Relaxed structures: Pm-3n Nb3Au(100) on Fm-3m ScAs(100)

5 cells of Nb3Au(100) on 9 of ScAs(100), with [02-1] along [011]; the film is strained by −0.3% and −0.3% in the plane and +0.4% along its normal. The learned potential PET-MAD placed the film on the substrate, for up to three pairs of terminations. DFT then relaxed up to 6 Å on each side of the interface, with the rest of the substrate held and the rest of the film rigid, and the same atoms of each slab alone.

The interface (45 As, 25 Au, 75 Nb and 45 Sc atoms), relaxed in r2SCAN+rVV10:
190
Lattice="11.6041 0 0 0 11.6041 0 0 0 38.4" pbc="T T F"
As 1.936 1.936 6.792
As 5.804 1.936 6.792
As 9.672 1.936 6.792
As 1.936 5.804 6.792
As 5.804 5.804 6.792
As 9.672 5.804 6.792
As 1.936 9.672 6.792
As 5.804 9.672 6.792
As 9.672 9.672 6.792
Sc 3.866 0.005 6.972
Sc 7.734 0.005 6.972
Sc 11.602 0.005 6.972
Sc 3.866 3.873 6.972
Sc 7.734 3.873 6.972
Sc 11.602 3.873 6.972
Sc 3.866 7.741 6.972
Sc 7.734 7.741 6.972
Sc 11.602 7.741 6.972
As 3.867 0.001 9.611
As 7.735 0.001 9.611
As 11.603 0.001 9.611
Sc 1.934 1.936 9.59
Sc 5.802 1.936 9.59
Sc 9.671 1.936 9.59
As 3.867 3.869 9.611
As 7.735 3.869 9.611
As 11.603 3.869 9.611
Sc 1.934 5.804 9.59
Sc 5.802 5.804 9.59
Sc 9.671 5.804 9.59
As 3.867 7.737 9.611
As 7.735 7.737 9.611
As 11.603 7.737 9.611
Sc 1.934 9.672 9.59
Sc 5.802 9.672 9.59
Sc 9.671 9.672 9.59
Sc 0 0 12.329
Sc 3.868 0 12.329
Sc 7.736 0 12.329
As 1.934 1.934 12.329
As 5.802 1.934 12.329
As 9.67 1.934 12.329
Sc 0 3.868 12.329
Sc 3.868 3.868 12.329
Sc 7.736 3.868 12.329
As 1.934 5.802 12.329
As 5.802 5.802 12.329
As 9.67 5.802 12.329
Sc 0 7.736 12.329
Sc 3.868 7.736 12.329
Sc 7.736 7.736 12.329
As 1.934 9.67 12.329
As 5.802 9.67 12.329
As 9.67 9.67 12.329
As 11.564 0.001 15.007
Sc 1.931 1.908 15.037
Sc 5.787 1.944 15.021
Sc 9.676 1.98 15.02
As 0.014 3.881 15.031
As 3.825 3.868 15.037
Sc 1.931 5.849 15.035
Sc 9.668 5.807 15.047
As 3.886 7.779 15.011
Sc 1.926 9.692 15.04
Sc 5.83 9.711 15.044
Sc 9.628 9.657 15.038
As 3.867 0.001 15.127
As 7.759 0.045 15.065
As 7.725 3.883 15.081
Sc 5.753 5.788 15.059
As 7.703 7.71 15.057
As 11.592 7.758 15.085
Sc 0.145 3.966 17.644
Sc 3.918 7.906 17.601
Sc 11.477 11.579 17.584
Sc 7.82 0.154 17.73
As 5.784 1.988 17.703
Sc 3.738 3.812 17.671
Sc 7.673 3.917 17.744
Sc 7.644 7.599 17.7
As 9.691 5.751 17.824
Sc 11.55 7.813 17.781
As 1.819 1.839 17.899
As 1.998 5.932 17.862
As 9.565 9.632 17.868
As 1.892 9.739 17.895
As 5.96 9.762 17.902
Sc 3.931 11.579 17.895
As 5.605 5.781 18.105
As 9.742 2.076 18.242
Nb 3.507 6.255 20.049
Nb 0.175 1.896 20.094
Au 10.056 11.082 20.093
Nb 5.954 1.761 20.245
Au 3.092 1.863 20.18
Nb 10.374 4.093 20.213
Au 0.614 6.357 20.162
Au 5.21 8.668 20.18
Nb 1.375 11.142 20.241
Nb 9.302 6.522 20.298
Nb 2.365 8.684 20.319
Nb 8.346 8.89 20.256
Au 7.642 4.122 20.438
Nb 4.909 4.15 20.36
Nb 6.77 10.947 20.371
Nb 8.812 1.666 21.231
Nb 6.448 6.534 21.329
Nb 1.837 4.133 21.41
Nb 11.134 8.751 21.406
Nb 4.081 11.095 21.422
Nb 11.094 0.114 22.685
Nb 1.825 1.221 22.729
Nb 4.124 2.389 22.743
Au 11.122 2.973 22.715
Nb 11.073 5.904 22.706
Nb 1.797 7.014 22.724
Nb 4.109 8.173 22.742
Nb 8.789 10.508 22.707
Au 6.473 0.702 22.811
Nb 8.827 4.693 22.848
Au 4.115 5.323 22.777
Au 8.727 7.625 22.799
Nb 6.437 9.389 22.768
Au 1.794 9.928 22.812
Nb 6.415 3.568 22.859
Nb 8.794 1.822 23.997
Nb 1.802 4.134 24.035
Nb 6.457 6.452 24.026
Nb 11.083 8.781 24.049
Nb 4.135 11.092 24.066
Au 2.962 1.815 25.349
Au 7.604 4.136 25.349
Au 0.641 6.457 25.349
Au 5.283 8.777 25.349
Au 9.925 11.098 25.349
Nb 0.059 1.813 25.35
Nb 5.865 1.811 25.35
Nb 4.701 4.134 25.35
Nb 10.506 4.132 25.35
Nb 3.544 6.453 25.35
Nb 9.343 6.455 25.35
Nb 2.38 8.776 25.35
Nb 8.186 8.774 25.35
Nb 1.223 11.094 25.35
Nb 7.022 11.097 25.35
Nb 8.762 1.814 26.656
Nb 1.799 4.135 26.656
Nb 6.441 6.455 26.656
Nb 11.082 8.776 26.656
Nb 4.12 11.097 26.656
Au 6.444 0.649 27.927
Au 11.085 2.97 27.927
Au 4.123 5.291 27.927
Au 8.765 7.612 27.927
Au 1.802 9.932 27.927
Nb 11.085 0.072 27.98
Nb 1.806 1.232 27.981
Nb 4.123 2.393 27.98
Nb 6.448 3.553 27.981
Nb 8.765 4.714 27.98
Nb 11.09 5.873 27.981
Nb 1.802 7.035 27.98
Nb 4.127 8.194 27.981
Nb 6.444 9.355 27.98
Nb 8.769 10.515 27.981
Nb 8.765 1.811 29.272
Nb 1.802 4.132 29.272
Nb 6.444 6.452 29.272
Nb 11.086 8.773 29.272
Nb 4.123 11.094 29.272
Nb 0.049 1.844 30.478
Nb 5.878 1.783 30.478
Nb 10.52 4.104 30.478
Nb 4.691 4.165 30.478
Nb 3.558 6.425 30.478
Nb 9.332 6.486 30.478
Nb 8.199 8.746 30.478
Nb 2.37 8.807 30.478
Nb 1.237 11.067 30.478
Nb 7.012 11.128 30.478
Au 2.968 1.813 30.654
Au 7.61 4.133 30.654
Au 0.647 6.454 30.654
Au 5.289 8.775 30.654
Au 9.931 11.096 30.654
Nb 8.757 1.808 31.696
Nb 1.795 4.129 31.696
Nb 6.436 6.449 31.696
Nb 11.078 8.77 31.696
Nb 4.116 11.091 31.696

The strained slab of Pm-3n Nb3Au(100) alone (25 Au and 75 Nb atoms), relaxed in r2SCAN+rVV10:
100
Lattice="11.6041 0 0 0 11.6041 0 0 0 25.6" pbc="T T F"
Au 2.902 1.919 7.031
Au 7.543 4.24 7.031
Au 0.581 6.561 7.031
Au 5.222 8.881 7.031
Au 9.864 11.202 7.031
Nb 0.003 1.926 7.181
Nb 5.8 1.914 7.182
Nb 4.644 4.247 7.181
Nb 10.442 4.235 7.182
Nb 3.479 6.556 7.182
Nb 9.286 6.567 7.181
Nb 2.324 8.888 7.181
Nb 8.121 8.877 7.182
Nb 1.159 11.197 7.182
Nb 6.965 11.209 7.181
Nb 8.706 1.92 8.247
Nb 1.743 4.24 8.247
Nb 6.385 6.561 8.247
Nb 11.027 8.882 8.247
Nb 4.064 11.203 8.247
Nb 11.039 0.198 9.6
Nb 1.729 1.323 9.601
Nb 4.077 2.519 9.6
Nb 6.371 3.644 9.601
Nb 8.718 4.84 9.6
Nb 11.012 5.965 9.601
Nb 1.756 7.161 9.6
Nb 4.05 8.285 9.601
Nb 6.397 9.481 9.6
Nb 8.691 10.606 9.601
Au 6.385 0.761 9.681
Au 11.026 3.081 9.681
Au 4.064 5.402 9.681
Au 8.705 7.723 9.681
Au 1.743 10.044 9.681
Nb 8.704 1.922 10.913
Nb 1.742 4.243 10.913
Nb 6.384 6.564 10.913
Nb 11.025 8.885 10.913
Nb 4.063 11.205 10.913
Nb 0 1.921 12.209
Au 2.903 1.923 12.207
Nb 5.806 1.919 12.209
Nb 4.642 4.242 12.209
Au 7.545 4.244 12.207
Nb 10.447 4.24 12.209
Au 0.582 6.565 12.207
Nb 3.485 6.561 12.209
Nb 9.284 6.563 12.209
Nb 2.321 8.884 12.209
Au 5.224 8.886 12.207
Nb 8.127 8.882 12.209
Nb 1.164 11.203 12.209
Nb 6.963 11.205 12.209
Au 9.866 11.207 12.207
Nb 8.703 1.922 13.514
Nb 1.74 4.243 13.514
Nb 6.382 6.564 13.514
Nb 11.023 8.884 13.514
Nb 4.061 11.205 13.514
Nb 11.026 0.18 14.838
Au 6.385 0.757 14.786
Nb 1.747 1.34 14.839
Nb 4.064 2.501 14.838
Au 11.027 3.078 14.786
Nb 6.389 3.661 14.839
Nb 8.706 4.822 14.838
Au 4.064 5.399 14.786
Nb 11.031 5.982 14.839
Nb 1.743 7.143 14.838
Au 8.706 7.72 14.786
Nb 4.068 8.303 14.839
Nb 6.385 9.464 14.838
Au 1.743 10.041 14.786
Nb 8.71 10.623 14.839
Nb 8.706 1.919 16.131
Nb 1.743 4.24 16.131
Nb 6.385 6.561 16.131
Nb 11.027 8.882 16.131
Nb 4.064 11.202 16.131
Nb 5.819 1.891 17.336
Nb 11.594 1.953 17.337
Nb 10.461 4.212 17.336
Nb 4.632 4.273 17.337
Nb 3.499 6.533 17.336
Nb 9.274 6.594 17.337
Nb 2.311 8.915 17.337
Nb 8.14 8.854 17.336
Nb 1.178 11.175 17.336
Nb 6.953 11.236 17.337
Au 2.909 1.921 17.513
Au 7.551 4.242 17.513
Au 0.588 6.563 17.513
Au 5.23 8.883 17.513
Au 9.872 11.204 17.513
Nb 8.698 1.916 18.554
Nb 1.736 4.237 18.554
Nb 6.377 6.558 18.554
Nb 11.019 8.878 18.554
Nb 4.057 11.199 18.554

The interface (45 As, 25 Au, 75 Nb and 45 Sc atoms), relaxed in r2SCAN+rVV10:
190
Lattice="11.6041 0 0 0 11.6041 0 0 0 38.4" pbc="T T F"
As 1.936 1.936 6.976
As 5.804 1.936 6.976
As 9.672 1.936 6.976
As 1.936 5.804 6.976
As 5.804 5.804 6.976
As 9.672 5.804 6.976
As 1.936 9.672 6.976
As 5.804 9.672 6.976
As 9.672 9.672 6.976
Sc 3.866 0.005 7.156
Sc 7.734 0.005 7.156
Sc 11.602 0.005 7.156
Sc 3.866 3.873 7.156
Sc 7.734 3.873 7.156
Sc 11.602 3.873 7.156
Sc 3.866 7.741 7.156
Sc 7.734 7.741 7.156
Sc 11.602 7.741 7.156
As 3.867 0.001 9.795
As 7.735 0.001 9.795
As 11.603 0.001 9.795
Sc 1.934 1.936 9.774
Sc 5.802 1.936 9.774
Sc 9.671 1.936 9.774
As 3.867 3.869 9.795
As 7.735 3.869 9.795
As 11.603 3.869 9.795
Sc 1.934 5.804 9.774
Sc 5.802 5.804 9.774
Sc 9.671 5.804 9.774
As 3.867 7.737 9.795
As 7.735 7.737 9.795
As 11.603 7.737 9.795
Sc 1.934 9.672 9.774
Sc 5.802 9.672 9.774
Sc 9.671 9.672 9.774
Sc 0 0 12.513
Sc 3.868 0 12.513
Sc 7.736 0 12.513
As 1.934 1.934 12.513
As 5.802 1.934 12.513
As 9.67 1.934 12.513
Sc 0 3.868 12.513
Sc 3.868 3.868 12.513
Sc 7.736 3.868 12.513
As 1.934 5.802 12.513
As 5.802 5.802 12.513
As 9.67 5.802 12.513
Sc 0 7.736 12.513
Sc 3.868 7.736 12.513
Sc 7.736 7.736 12.513
As 1.934 9.67 12.513
As 5.802 9.67 12.513
As 9.67 9.67 12.513
Sc 5.8 1.927 15.133
Sc 1.939 5.812 15.124
As 0.01 0.016 15.239
Sc 1.937 1.949 15.166
Sc 5.798 5.792 15.174
As 7.726 7.72 15.212
Sc 5.808 9.682 15.249
As 3.838 11.602 15.245
Sc 9.665 1.95 15.271
As 0.011 3.852 15.302
As 3.867 3.869 15.25
As 7.728 3.884 15.29
Sc 9.679 5.783 15.262
As 3.897 7.744 15.254
As 11.591 7.743 15.28
Sc 1.926 9.662 15.252
Sc 9.669 9.67 15.284
As 7.752 11.601 15.299
As 5.741 1.878 17.718
As 1.997 5.881 17.705
Sc 11.598 0.211 17.848
Sc 7.772 7.548 17.798
Sc 3.868 3.889 17.936
Sc 3.961 7.856 17.936
Sc 3.775 11.501 17.913
Sc 7.726 0.052 18.031
Sc 7.506 3.826 17.993
Sc 0.237 3.931 18.016
Sc 0.004 7.685 17.994
As 5.804 9.734 18.132
As 9.644 1.996 18.194
As 9.708 5.743 18.156
As 1.918 9.634 18.159
As 9.651 9.649 18.207
As 2.06 1.954 18.702
As 5.699 5.804 18.661
Nb 4.919 1.65 20.043
Nb 9.629 3.894 20.047
Nb 7.432 8.93 20.029
Nb 0.177 10.235 20.028
Nb 2.708 6.128 20.059
Nb 9.59 6.818 20.741
Nb 9.667 0.982 20.799
Nb 2.667 9.067 20.847
Nb 5.051 10.314 20.819
Nb 7.346 5.755 21.036
Au 2.678 0.296 21.133
Nb 0.327 2.009 21.057
Au 7.316 2.79 21.11
Nb 2.691 3.321 21.123
Nb 4.971 4.453 21.114
Au 0.344 4.984 21.111
Au 4.977 7.457 21.139
Nb 0.349 7.878 21.375
Au 9.584 9.709 21.441
Nb 7.303 11.514 21.383
Nb 4.962 1.594 22.548
Nb 9.634 3.9 22.521
Nb 7.268 8.506 22.517
Nb 0.363 10.873 22.51
Nb 2.688 6.181 22.558
Nb 2.056 1.562 23.717
Nb 7.868 1.576 23.705
Au 10.74 1.571 23.701
Nb 0.911 3.863 23.74
Nb 6.739 3.922 23.734
Nb 5.585 6.213 23.725
Au 8.505 6.222 23.686
Nb 11.385 6.208 23.707
Nb 4.379 8.528 23.718
Nb 3.283 10.861 23.706
Au 3.828 3.887 23.774
Nb 10.195 8.505 23.835
Au 1.553 8.589 23.781
Au 6.105 10.798 23.786
Nb 9.058 10.894 23.852
Nb 4.992 1.571 25.095
Nb 9.624 3.898 25.078
Nb 2.659 6.215 25.097
Nb 7.318 8.519 25.095
Nb 0.343 10.867 25.08
Au 2.665 0.414 26.355
Nb 9.629 0.995 26.354
Nb 0.345 2.154 26.352
Au 7.307 2.735 26.355
Nb 2.667 3.316 26.354
Nb 4.986 4.475 26.352
Au 0.344 5.056 26.355
Nb 7.308 5.637 26.354
Nb 9.628 6.795 26.352
Au 4.986 7.377 26.355
Nb 0.346 7.958 26.354
Nb 2.666 9.116 26.352
Au 9.627 9.697 26.355
Nb 4.988 10.279 26.354
Nb 7.307 11.437 26.352
Nb 4.988 1.567 27.704
Nb 9.63 3.888 27.704
Nb 2.667 6.209 27.704
Nb 7.309 8.529 27.704
Nb 0.346 10.85 27.704
Au 10.793 1.566 28.889
Au 3.83 3.887 28.889
Au 8.472 6.208 28.889
Au 1.51 8.528 28.889
Au 6.151 10.849 28.889
Nb 2.085 1.574 28.965
Nb 7.886 1.569 28.959
Nb 0.924 3.89 28.959
Nb 6.727 3.894 28.965
Nb 5.565 6.211 28.959
Nb 11.368 6.215 28.965
Nb 4.406 8.536 28.965
Nb 10.207 8.532 28.959
Nb 3.244 10.853 28.959
Nb 9.047 10.857 28.965
Nb 4.99 1.567 30.371
Nb 9.631 3.887 30.371
Nb 2.669 6.208 30.371
Nb 7.311 8.529 30.371
Nb 0.348 10.85 30.371
Nb 9.688 1.01 31.395
Nb 0.302 2.109 31.395
Nb 2.726 3.331 31.395
Nb 4.944 4.43 31.395
Nb 7.368 5.652 31.395
Nb 9.586 6.75 31.395
Nb 0.405 7.973 31.395
Nb 2.623 9.071 31.395
Nb 5.047 10.294 31.395
Nb 7.265 11.392 31.395
Au 2.675 0.396 31.52
Au 7.316 2.717 31.52
Au 0.354 5.038 31.52
Au 4.995 7.359 31.52
Au 9.637 9.679 31.52

The strained slab of Pm-3n Nb3Au(100) alone (25 Au and 75 Nb atoms), relaxed in r2SCAN+rVV10:
100
Lattice="11.6041 0 0 0 11.6041 0 0 0 25.6" pbc="T T F"
Nb 4.994 1.547 7.019
Nb 9.635 3.868 7.019
Nb 2.673 6.189 7.019
Nb 7.314 8.509 7.019
Nb 0.352 10.83 7.019
Au 2.673 0.385 7.969
Au 7.315 2.706 7.969
Au 0.353 5.027 7.969
Au 4.994 7.348 7.969
Au 9.636 9.668 7.969
Nb 9.685 0.992 8.259
Nb 0.301 2.1 8.259
Nb 2.723 3.312 8.259
Nb 4.942 4.421 8.259
Nb 7.364 5.633 8.259
Nb 9.584 6.742 8.259
Nb 0.402 7.954 8.259
Nb 2.621 9.063 8.259
Nb 5.044 10.275 8.259
Nb 7.263 11.383 8.259
Nb 4.993 1.545 9.474
Nb 9.635 3.866 9.474
Nb 2.672 6.187 9.474
Nb 7.314 8.508 9.474
Nb 0.351 10.828 9.474
Nb 7.898 1.536 10.721
Nb 2.088 1.556 10.714
Nb 0.936 3.857 10.721
Nb 6.729 3.877 10.714
Nb 5.578 6.178 10.721
Nb 11.371 6.198 10.714
Nb 4.408 8.518 10.714
Nb 10.219 8.498 10.721
Nb 3.257 10.819 10.721
Nb 9.05 10.839 10.714
Au 10.795 1.546 10.837
Au 3.832 3.867 10.837
Au 8.474 6.188 10.837
Au 1.511 8.508 10.837
Au 6.153 10.829 10.837
Nb 4.992 1.547 12.131
Nb 9.633 3.868 12.131
Nb 2.671 6.189 12.131
Nb 7.312 8.509 12.131
Nb 0.35 10.83 12.131
Au 2.671 0.388 13.373
Nb 9.635 0.969 13.372
Nb 0.35 2.128 13.37
Au 7.312 2.709 13.373
Nb 2.672 3.29 13.372
Nb 4.992 4.449 13.37
Au 0.35 5.03 13.373
Nb 7.314 5.611 13.372
Nb 9.633 6.77 13.37
Au 4.991 7.351 13.373
Nb 0.351 7.932 13.372
Nb 2.671 9.09 13.37
Au 9.633 9.671 13.373
Nb 4.993 10.253 13.372
Nb 7.313 11.411 13.37
Nb 4.994 1.541 14.722
Nb 9.635 3.862 14.722
Nb 2.673 6.183 14.722
Nb 7.314 8.503 14.722
Nb 0.352 10.824 14.722
Au 10.798 1.54 15.907
Au 3.836 3.861 15.907
Au 8.477 6.182 15.907
Au 1.515 8.502 15.907
Au 6.157 10.823 15.907
Nb 2.09 1.548 15.983
Nb 7.892 1.543 15.978
Nb 0.929 3.864 15.978
Nb 6.732 3.869 15.983
Nb 5.571 6.185 15.978
Nb 11.374 6.189 15.983
Nb 4.411 8.51 15.983
Nb 10.212 8.506 15.978
Nb 3.25 10.827 15.978
Nb 9.053 10.831 15.983
Nb 4.995 1.54 17.389
Nb 9.637 3.861 17.389
Nb 2.674 6.182 17.389
Nb 7.316 8.503 17.389
Nb 0.354 10.824 17.389
Nb 9.694 0.984 18.413
Nb 0.308 2.083 18.413
Nb 2.731 3.305 18.413
Nb 4.949 4.404 18.413
Nb 7.373 5.626 18.413
Nb 9.591 6.724 18.413
Nb 0.411 7.947 18.413
Nb 2.629 9.045 18.413
Nb 5.052 10.268 18.413
Nb 7.27 11.366 18.413
Au 2.68 0.37 18.538
Au 7.322 2.691 18.538
Au 0.359 5.012 18.538
Au 5.001 7.333 18.538
Au 9.643 9.653 18.538
